Relaxed structures from a DFT study of the etch step (*N)3SiF + COF2(g) → (*N)2SiF2 + *N(COF) (COF2 breaking the Si-N back bond) on amorphous Si3N4 with 4.3 F and 4.3 NH per nm²

They can include metastable forms, forms that only their symmetry keeps from distorting, and reference structures, such as a clean host or a free molecule. Many lattices were held, and may come from another functional. Learned potentials proposed many of the starting structures, and made any amorphous part.

A slab (1 C, 7 F, 18 H, 41 N, 1 O and 31 Si atoms), relaxed in r2SCAN+rVV10 with the first 39 atoms held:
99
Lattice="10.7284 0 0 0.5929 10.8538 0 0 0 22.5" pbc="T T F"
H 2.188 4.547 6
H 5.754 2.33 6.18
H 10.494 4.261 6.169
H 3.997 7.335 6.398
H 6.981 8.052 6.418
H 3.483 2.948 6.589
H 6.258 10.457 6.727
H 5.228 4.859 6.786
Si 1.007 4.577 6.898
H 1.956 8.568 7.009
H 10.335 1.802 7.179
N 3.734 6.919 7.282
Si 5.192 1.868 7.478
N 3.711 2.662 7.536
N 8.811 6.255 7.483
H 2.967 10.382 7.474
N 5.474 0.144 7.553
H 8.732 0.884 7.606
H 11.187 8.916 7.608
N 0.959 6.191 7.706
Si 7.428 7.49 7.714
N 8.138 0.096 7.828
Si 4.791 5.75 7.882
Si 2.231 7.385 7.867
N 10.335 8.554 8.019
N 1.193 3.546 8.275
Si 10.277 6.88 8.401
N 3.258 10.443 8.433
Si 10.619 2.415 8.501
N 6.178 6.616 8.522
Si 6.697 0.455 8.707
N 6.376 2.136 8.839
Si 2.889 3.427 8.774
Si 9.291 9.658 8.783
Si 8.696 4.95 8.914
N 7.897 8.588 8.904
N 9.094 3.269 8.985
N 3.942 4.813 9.137
N 2.371 7.853 9.543
Si 2.253 0.809 9.608
N 0.537 1.13 9.578
Si 3.459 9.269 9.652
Si 7.494 3.035 9.806
N 9.789 5.959 9.786
N 7.268 4.738 9.879
N 3.09 2.266 9.992
N 4.967 8.67 10.043
Si 6.638 8.916 10.038
Si 6.423 6.197 10.208
N 7.125 10.53 10.343
N 9.691 10.454 10.334
Si 3.916 5.107 10.822
N 3.367 10.589 10.84
Si 10.568 0.196 10.944
Si 1.938 7.084 11.1
N 7.058 7.575 11.06
N 2.282 5.349 11.247
N 5.01 6.294 11.222
N 7.783 2.449 11.405
Si 10.003 5.768 11.454
Si 8.443 10.311 11.521
Si 3.66 2.468 11.613
N 4.636 3.817 11.642
Si 4.668 7.931 11.637
N 11.077 7.075 11.709
N 10.486 4.122 11.815
N 1.02 9.69 11.799
N 4.754 1.273 12.18
N 10.465 1.378 12.246
Si 9.406 2.764 12.21
N 3.019 7.944 12.153
Si 4.418 10.701 12.195
Si 1.42 4.276 12.313
N 8.936 8.853 12.386
Si 6.474 1.746 12.476
N 2.201 2.737 12.529
N 8.695 6.022 12.532
Si 7.903 7.509 12.51
Si 10.625 8.565 12.473
H 4.98 4.101 12.554
N 5.277 9.271 12.589
N 7.386 0.385 12.881
Si 1.208 1.507 13.187
Si 2.18 9.157 13.158
H 8.635 5.407 13.334
N 2.345 0.068 13.4
H 5.465 9.134 13.576
F 6.295 2.776 13.676
F 8.955 3.065 13.708
F 1.4 4.956 13.757
F 6.996 7.546 13.825
H 7.984 10.764 13.773
N 0.736 8.658 13.96
F 0.755 1.935 14.633
O 3.232 9.111 14.615
H 0.749 8.011 14.736
C 3.375 10.417 14.749
F 4.685 10.793 14.97
F 2.093 0.096 15.768

A slab (1 C, 7 F, 18 H, 41 N, 1 O and 31 Si atoms), relaxed in r2SCAN+rVV10 with the first 39 atoms held:
99
Lattice="10.7284 0 0 0.5929 10.8538 0 0 0 22.5" pbc="T T F"
H 2.188 4.547 6
H 5.754 2.33 6.18
H 10.494 4.261 6.169
H 3.997 7.335 6.398
H 6.981 8.052 6.418
H 3.483 2.948 6.589
H 6.258 10.457 6.727
H 5.228 4.859 6.786
Si 1.007 4.577 6.898
H 1.956 8.568 7.009
H 10.335 1.802 7.179
N 3.734 6.919 7.282
Si 5.192 1.868 7.478
N 3.711 2.662 7.536
N 8.811 6.255 7.483
H 2.967 10.382 7.474
N 5.474 0.144 7.553
H 8.732 0.884 7.606
H 11.187 8.916 7.608
N 0.959 6.191 7.706
Si 7.428 7.49 7.714
N 8.138 0.096 7.828
Si 4.791 5.75 7.882
Si 2.231 7.385 7.867
N 10.335 8.554 8.019
N 1.193 3.546 8.275
Si 10.277 6.88 8.401
N 3.258 10.443 8.433
Si 10.619 2.415 8.501
N 6.178 6.616 8.522
Si 6.697 0.455 8.707
N 6.376 2.136 8.839
Si 2.889 3.427 8.774
Si 9.291 9.658 8.783
Si 8.696 4.95 8.914
N 7.897 8.588 8.904
N 9.094 3.269 8.985
N 3.942 4.813 9.137
N 2.371 7.853 9.543
Si 2.267 0.799 9.617
N 0.543 1.139 9.561
Si 3.482 9.262 9.636
Si 7.495 3.032 9.817
N 9.794 5.961 9.793
N 7.269 4.739 9.884
N 3.085 2.269 10.001
N 4.98 8.641 10.025
Si 6.64 8.917 10.037
Si 6.42 6.198 10.211
N 7.105 10.531 10.345
N 9.644 10.514 10.314
Si 3.922 5.099 10.827
N 3.421 10.565 10.811
Si 10.525 0.257 10.892
Si 1.954 7.074 11.111
N 7.058 7.578 11.068
N 5.007 6.294 11.237
N 2.295 5.342 11.28
N 7.786 2.447 11.421
Si 10.016 5.756 11.462
Si 8.426 10.331 11.518
Si 3.658 2.458 11.63
N 4.642 3.807 11.642
Si 4.689 7.945 11.634
N 0.962 9.684 11.622
N 11.095 7.059 11.747
N 10.494 4.112 11.831
N 3.027 7.999 12.147
N 4.748 1.271 12.212
Si 9.421 2.746 12.235
N 10.48 1.361 12.253
Si 1.428 4.245 12.342
Si 4.385 10.706 12.256
Si 10.635 8.573 12.443
N 8.953 8.859 12.374
Si 6.463 1.746 12.493
N 8.705 6.024 12.536
Si 7.918 7.512 12.506
N 2.207 2.71 12.564
H 4.988 4.093 12.553
N 5.276 9.271 12.607
N 7.382 0.386 12.894
Si 2.131 9.363 12.86
Si 1.268 1.4 13.202
H 8.632 5.406 13.334
N 2.938 10.846 13.319
H 5.545 9.154 13.578
F 6.301 2.785 13.69
F 8.976 3.048 13.735
F 1.405 4.935 13.783
F 7.027 7.563 13.833
H 7.91 10.731 13.765
N 0.861 8.793 13.882
H 0.961 8.104 14.615
F 0.808 1.768 14.672
O 5.546 10.804 15.197
F 3.772 1.809 15.441
C 4.02 0.536 15.622
F 3.089 0.034 16.394

A slab (1 C, 7 F, 18 H, 41 N, 1 O and 31 Si atoms), relaxed in r2SCAN+rVV10 with the first 39 atoms held:
99
Lattice="10.7284 0 0 0.5929 10.8538 0 0 0 22.5" pbc="T T F"
H 2.188 4.547 6
H 5.754 2.33 6.18
H 10.494 4.261 6.169
H 3.997 7.335 6.398
H 6.981 8.052 6.418
H 3.483 2.948 6.589
H 6.258 10.457 6.727
H 5.228 4.859 6.786
Si 1.007 4.577 6.898
H 1.956 8.568 7.009
H 10.335 1.802 7.179
N 3.734 6.919 7.282
Si 5.192 1.868 7.478
N 3.711 2.662 7.536
N 8.811 6.255 7.483
H 2.967 10.382 7.474
N 5.474 0.144 7.553
H 8.732 0.884 7.606
H 11.187 8.916 7.608
N 0.959 6.191 7.706
Si 7.428 7.49 7.714
N 8.138 0.096 7.828
Si 4.791 5.75 7.882
Si 2.231 7.385 7.867
N 10.335 8.554 8.019
N 1.193 3.546 8.275
Si 10.277 6.88 8.401
N 3.258 10.443 8.433
Si 10.619 2.415 8.501
N 6.178 6.616 8.522
Si 6.697 0.455 8.707
N 6.376 2.136 8.839
Si 2.889 3.427 8.774
Si 9.291 9.658 8.783
Si 8.696 4.95 8.914
N 7.897 8.588 8.904
N 9.094 3.269 8.985
N 3.942 4.813 9.137
N 2.371 7.853 9.543
Si 2.266 0.8 9.617
N 0.543 1.138 9.56
Si 3.481 9.263 9.638
Si 7.494 3.033 9.815
N 9.794 5.961 9.792
N 7.268 4.739 9.883
N 3.086 2.269 10.002
N 4.981 8.646 10.032
Si 6.641 8.916 10.038
Si 6.42 6.199 10.212
N 7.105 10.531 10.348
N 9.645 10.511 10.313
Si 3.923 5.097 10.827
N 3.42 10.567 10.812
Si 10.526 0.254 10.891
Si 1.953 7.07 11.11
N 7.058 7.578 11.069
N 5.007 6.294 11.236
N 2.295 5.339 11.279
N 7.785 2.449 11.418
Si 10.015 5.754 11.461
Si 8.428 10.326 11.518
Si 3.658 2.457 11.632
N 4.644 3.805 11.643
Si 4.686 7.945 11.636
N 0.96 9.68 11.623
N 11.095 7.056 11.746
N 10.494 4.11 11.828
N 3.024 7.995 12.142
N 4.748 1.267 12.218
Si 9.422 2.745 12.231
N 10.479 1.359 12.252
Si 1.427 4.244 12.342
Si 4.379 10.703 12.26
Si 10.635 8.568 12.445
N 8.953 8.858 12.377
Si 6.467 1.746 12.487
N 8.703 6.022 12.534
Si 7.916 7.51 12.509
N 2.207 2.708 12.565
H 4.987 4.093 12.554
N 5.271 9.268 12.625
N 7.384 0.385 12.889
Si 2.129 9.354 12.861
Si 1.267 1.399 13.202
H 8.635 5.407 13.336
N 2.929 10.842 13.317
H 5.415 9.093 13.616
F 6.307 2.778 13.69
F 8.976 3.043 13.732
F 1.4 4.934 13.782
F 7.032 7.557 13.839
H 7.993 10.761 13.778
N 0.86 8.787 13.884
H 0.976 8.092 14.609
F 0.804 1.768 14.671
O 3.842 8.887 15.471
F 4.026 0.072 15.871
C 3.692 9.989 15.864
F 2.612 10.473 16.417

A slab (1 C, 7 F, 18 H, 41 N, 1 O and 31 Si atoms), relaxed in r2SCAN+rVV10 with the first 39 atoms held:
99
Lattice="10.7284 0 0 0.5929 10.8538 0 0 0 22.5" pbc="T T F"
H 2.188 4.547 6
H 5.754 2.33 6.18
H 10.494 4.261 6.169
H 3.997 7.335 6.398
H 6.981 8.052 6.418
H 3.483 2.948 6.589
H 6.258 10.457 6.727
H 5.228 4.859 6.786
Si 1.007 4.577 6.898
H 1.956 8.568 7.009
H 10.335 1.802 7.179
N 3.734 6.919 7.282
Si 5.192 1.868 7.478
N 3.711 2.662 7.536
N 8.811 6.255 7.483
H 2.967 10.382 7.474
N 5.474 0.144 7.553
H 8.732 0.884 7.606
H 11.187 8.916 7.608
N 0.959 6.191 7.706
Si 7.428 7.49 7.714
N 8.138 0.096 7.828
Si 4.791 5.75 7.882
Si 2.231 7.385 7.867
N 10.335 8.554 8.019
N 1.193 3.546 8.275
Si 10.277 6.88 8.401
N 3.258 10.443 8.433
Si 10.619 2.415 8.501
N 6.178 6.616 8.522
Si 6.697 0.455 8.707
N 6.376 2.136 8.839
Si 2.889 3.427 8.774
Si 9.291 9.658 8.783
Si 8.696 4.95 8.914
N 7.897 8.588 8.904
N 9.094 3.269 8.985
N 3.942 4.813 9.137
N 2.371 7.853 9.543
Si 2.268 0.799 9.618
N 0.544 1.139 9.561
Si 3.481 9.263 9.637
Si 7.496 3.033 9.815
N 9.795 5.959 9.793
N 7.269 4.739 9.884
N 3.088 2.268 10.001
N 4.979 8.642 10.029
Si 6.639 8.917 10.036
Si 6.418 6.199 10.212
N 7.103 10.531 10.343
N 9.643 10.515 10.313
Si 3.922 5.099 10.827
N 3.424 10.566 10.811
Si 10.527 0.253 10.891
Si 1.952 7.073 11.111
N 7.055 7.579 11.069
N 5.006 6.295 11.238
N 2.293 5.342 11.28
N 7.791 2.448 11.418
Si 10.013 5.753 11.463
Si 8.425 10.331 11.515
Si 3.658 2.459 11.63
N 4.644 3.806 11.638
Si 4.686 7.947 11.636
N 0.959 9.676 11.616
N 11.093 7.055 11.747
N 10.489 4.11 11.841
N 3.025 7.999 12.148
N 4.746 1.271 12.221
Si 9.424 2.737 12.231
N 10.484 1.355 12.254
Si 1.428 4.245 12.345
Si 4.373 10.71 12.268
Si 10.632 8.57 12.441
N 8.951 8.861 12.374
Si 6.462 1.751 12.487
H 4.99 4.092 12.549
N 8.701 6.024 12.536
Si 7.916 7.514 12.506
N 2.208 2.712 12.56
N 5.27 9.275 12.618
N 7.377 0.388 12.887
Si 2.125 9.364 12.86
Si 1.275 1.402 13.206
H 8.631 5.412 13.34
N 2.925 10.844 13.314
H 5.523 9.129 13.588
F 6.311 2.806 13.669
F 8.98 3.004 13.746
F 1.403 4.937 13.785
F 7.027 7.566 13.836
H 7.924 10.752 13.769
N 0.855 8.79 13.879
H 0.956 8.105 14.616
F 0.81 1.808 14.664
F 9.355 0.268 15.416
O 7.312 0.994 15.864
C 8.483 1.103 15.936
F 9.135 2.047 16.566

A slab (1 C, 7 F, 18 H, 41 N, 1 O and 31 Si atoms), relaxed in r2SCAN+rVV10 with the first 39 atoms held:
99
Lattice="10.7284 0 0 0.5929 10.8538 0 0 0 22.5" pbc="T T F"
H 2.188 4.547 6
H 5.754 2.33 6.18
H 10.494 4.261 6.169
H 3.997 7.335 6.398
H 6.981 8.052 6.418
H 3.483 2.948 6.589
H 6.258 10.457 6.727
H 5.228 4.859 6.786
Si 1.007 4.577 6.898
H 1.956 8.568 7.009
H 10.335 1.802 7.179
N 3.734 6.919 7.282
Si 5.192 1.868 7.478
N 3.711 2.662 7.536
N 8.811 6.255 7.483
H 2.967 10.382 7.474
N 5.474 0.144 7.553
H 8.732 0.884 7.606
H 11.187 8.916 7.608
N 0.959 6.191 7.706
Si 7.428 7.49 7.714
N 8.138 0.096 7.828
Si 4.791 5.75 7.882
Si 2.231 7.385 7.867
N 10.335 8.554 8.019
N 1.193 3.546 8.275
Si 10.277 6.88 8.401
N 3.258 10.443 8.433
Si 10.619 2.415 8.501
N 6.178 6.616 8.522
Si 6.697 0.455 8.707
N 6.376 2.136 8.839
Si 2.889 3.427 8.774
Si 9.291 9.658 8.783
Si 8.696 4.95 8.914
N 7.897 8.588 8.904
N 9.094 3.269 8.985
N 3.942 4.813 9.137
N 2.371 7.853 9.543
Si 2.266 0.8 9.616
N 0.542 1.138 9.56
Si 3.481 9.263 9.638
Si 7.494 3.033 9.815
N 9.794 5.961 9.792
N 7.268 4.739 9.883
N 3.086 2.269 10.002
N 4.981 8.646 10.031
Si 6.641 8.916 10.038
Si 6.42 6.199 10.212
N 7.105 10.531 10.347
N 9.644 10.512 10.313
Si 3.923 5.098 10.827
N 3.419 10.566 10.811
Si 10.525 0.254 10.891
Si 1.953 7.071 11.11
N 7.059 7.578 11.069
N 5.007 6.295 11.236
N 2.295 5.34 11.279
N 7.785 2.449 11.418
Si 10.014 5.754 11.461
Si 8.427 10.327 11.518
Si 3.658 2.457 11.632
N 4.643 3.805 11.643
Si 4.686 7.946 11.636
N 0.959 9.68 11.622
N 11.095 7.056 11.746
N 10.494 4.11 11.828
N 3.025 7.996 12.144
N 4.748 1.267 12.218
Si 9.421 2.745 12.232
N 10.479 1.359 12.251
Si 1.427 4.244 12.341
Si 4.38 10.703 12.258
Si 10.634 8.568 12.445
N 8.952 8.859 12.378
Si 6.467 1.747 12.487
N 8.703 6.022 12.534
Si 7.915 7.511 12.51
N 2.206 2.708 12.564
H 4.986 4.093 12.555
N 5.273 9.269 12.623
N 7.386 0.387 12.891
Si 2.129 9.356 12.859
Si 1.266 1.4 13.201
H 8.633 5.407 13.335
N 2.929 10.842 13.316
H 5.405 9.099 13.618
F 6.306 2.78 13.69
F 8.976 3.044 13.733
F 1.401 4.934 13.782
F 7.031 7.557 13.84
H 7.978 10.751 13.773
N 0.861 8.787 13.883
H 0.972 8.094 14.612
F 0.803 1.768 14.67
O 4.116 9.089 15.51
F 3.919 0.389 15.866
C 3.769 10.157 15.873
F 2.612 10.449 16.406

A slab (1 C, 7 F, 18 H, 41 N, 1 O and 31 Si atoms), relaxed in r2SCAN+rVV10 with the first 39 atoms held:
99
Lattice="10.7284 0 0 0.5929 10.8538 0 0 0 22.5" pbc="T T F"
H 2.188 4.547 6
H 5.754 2.33 6.18
H 10.494 4.261 6.169
H 3.997 7.335 6.398
H 6.981 8.052 6.418
H 3.483 2.948 6.589
H 6.258 10.457 6.727
H 5.228 4.859 6.786
Si 1.007 4.577 6.898
H 1.956 8.568 7.009
H 10.335 1.802 7.179
N 3.734 6.919 7.282
Si 5.192 1.868 7.478
N 3.711 2.662 7.536
N 8.811 6.255 7.483
H 2.967 10.382 7.474
N 5.474 0.144 7.553
H 8.732 0.884 7.606
H 11.187 8.916 7.608
N 0.959 6.191 7.706
Si 7.428 7.49 7.714
N 8.138 0.096 7.828
Si 4.791 5.75 7.882
Si 2.231 7.385 7.867
N 10.335 8.554 8.019
N 1.193 3.546 8.275
Si 10.277 6.88 8.401
N 3.258 10.443 8.433
Si 10.619 2.415 8.501
N 6.178 6.616 8.522
Si 6.697 0.455 8.707
N 6.376 2.136 8.839
Si 2.889 3.427 8.774
Si 9.291 9.658 8.783
Si 8.696 4.95 8.914
N 7.897 8.588 8.904
N 9.094 3.269 8.985
N 3.942 4.813 9.137
N 2.371 7.853 9.543
Si 2.247 0.786 9.649
N 0.529 1.158 9.623
Si 3.485 9.255 9.636
Si 7.465 3.044 9.778
N 9.783 5.977 9.783
N 7.268 4.736 9.855
N 3.049 2.268 10.021
N 4.987 8.618 9.982
Si 6.656 8.901 10.055
Si 6.445 6.187 10.196
N 7.11 10.53 10.339
N 9.668 10.479 10.351
Si 3.901 5.082 10.827
N 3.411 10.545 10.865
Si 10.48 0.343 10.985
N 7.136 7.531 11.027
Si 1.947 7.076 11.076
N 2.251 5.351 11.194
N 5.037 6.246 11.217
N 7.65 2.509 11.385
Si 10.008 5.855 11.449
Si 8.414 10.342 11.542
Si 4.7 7.884 11.573
Si 3.532 2.418 11.686
N 4.484 3.795 11.739
N 11.082 7.178 11.664
N 10.446 4.207 11.813
N 0.999 9.871 11.859
N 3.052 7.948 12.109
N 4.714 1.259 12.17
Si 9.215 2.945 12.168
Si 4.558 10.593 12.179
N 10.203 1.541 12.256
Si 1.385 4.314 12.304
N 8.954 8.903 12.441
N 5.519 9.169 12.416
Si 6.39 1.783 12.476
Si 7.917 7.541 12.52
Si 10.654 8.634 12.513
N 2.051 2.699 12.599
H 4.847 4.087 12.64
N 8.739 6.084 12.567
N 7.31 0.421 12.874
Si 2.204 9.249 12.959
Si 0.732 1.893 13.392
H 8.725 5.48 13.379
H 5.731 9.05 13.403
N 3.453 10.32 13.527
F 8.654 3.358 13.601
F 6.188 2.777 13.699
F 1.475 5.127 13.676
H 7.4 0.017 13.795
F 7.013 7.549 13.841
N 0.926 8.639 13.932
F 0.925 0.704 14.394
F 0.221 2.998 14.407
H 1.026 7.874 14.586
C 3.86 10.244 14.82
F 4.454 0.082 14.968
O 3.381 9.682 15.75

A slab (1 C, 7 F, 18 H, 41 N, 1 O and 31 Si atoms), relaxed in r2SCAN+rVV10 with the first 39 atoms held:
99
Lattice="10.7284 0 0 0.5929 10.8538 0 0 0 22.5" pbc="T T F"
H 2.188 4.547 6
H 5.754 2.33 6.18
H 10.494 4.26 6.169
H 3.997 7.335 6.398
H 6.981 8.052 6.418
H 3.483 2.948 6.589
H 6.258 10.457 6.727
H 5.228 4.858 6.786
Si 1.007 4.578 6.898
H 1.956 8.568 7.009
H 10.335 1.802 7.178
N 3.734 6.919 7.282
Si 5.192 1.868 7.478
N 3.711 2.662 7.536
N 8.811 6.255 7.483
H 2.967 10.382 7.474
N 5.474 0.144 7.553
H 8.732 0.884 7.606
H 11.187 8.916 7.608
N 0.959 6.191 7.706
Si 7.428 7.49 7.714
N 8.138 0.096 7.828
Si 4.791 5.75 7.882
Si 2.231 7.385 7.867
N 10.335 8.554 8.019
N 1.193 3.546 8.276
Si 10.277 6.88 8.401
N 3.258 10.443 8.433
Si 10.619 2.415 8.501
N 6.178 6.616 8.522
Si 6.696 0.455 8.708
N 6.376 2.136 8.84
Si 2.89 3.427 8.774
Si 9.291 9.658 8.783
Si 8.696 4.95 8.914
N 7.897 8.588 8.904
N 9.094 3.269 8.985
N 3.942 4.813 9.137
N 2.371 7.853 9.543
Si 2.246 0.786 9.648
N 0.528 1.158 9.623
Si 3.486 9.255 9.635
Si 7.465 3.042 9.781
N 9.783 5.977 9.783
N 7.269 4.735 9.856
N 3.048 2.268 10.021
N 4.987 8.617 9.98
Si 6.657 8.901 10.056
Si 6.446 6.186 10.195
N 7.11 10.53 10.338
N 9.668 10.479 10.353
Si 3.902 5.083 10.826
N 3.411 10.544 10.863
Si 10.48 0.346 10.988
N 7.139 7.529 11.026
Si 1.947 7.079 11.076
N 2.251 5.354 11.194
N 5.038 6.246 11.217
N 7.65 2.506 11.388
Si 10.009 5.857 11.449
Si 8.413 10.347 11.545
Si 4.703 7.884 11.573
Si 3.532 2.419 11.686
N 4.483 3.796 11.737
N 11.082 7.182 11.663
N 10.446 4.209 11.814
N 0.998 9.878 11.871
N 3.053 7.95 12.11
N 4.71 1.259 12.173
Si 9.212 2.946 12.17
Si 4.564 10.589 12.17
N 10.204 1.544 12.258
Si 1.385 4.317 12.303
N 8.952 8.904 12.443
N 5.528 9.168 12.409
Si 6.387 1.783 12.484
Si 7.916 7.542 12.521
Si 10.652 8.637 12.514
N 2.051 2.703 12.599
H 4.852 4.086 12.636
N 8.742 6.086 12.568
N 7.315 0.427 12.881
Si 2.205 9.249 12.963
Si 0.733 1.896 13.391
H 8.723 5.479 13.377
H 5.743 9.079 13.399
N 3.463 10.305 13.526
F 8.655 3.363 13.603
F 6.184 2.789 13.696
F 1.475 5.129 13.676
F 7.011 7.544 13.84
H 7.91 10.832 13.786
N 0.929 8.625 13.936
F 0.939 0.706 14.389
F 0.224 2.996 14.412
H 1.029 7.822 14.544
C 4.017 10.32 14.763
O 5.115 10.713 15.052
F 3.21 9.788 15.703
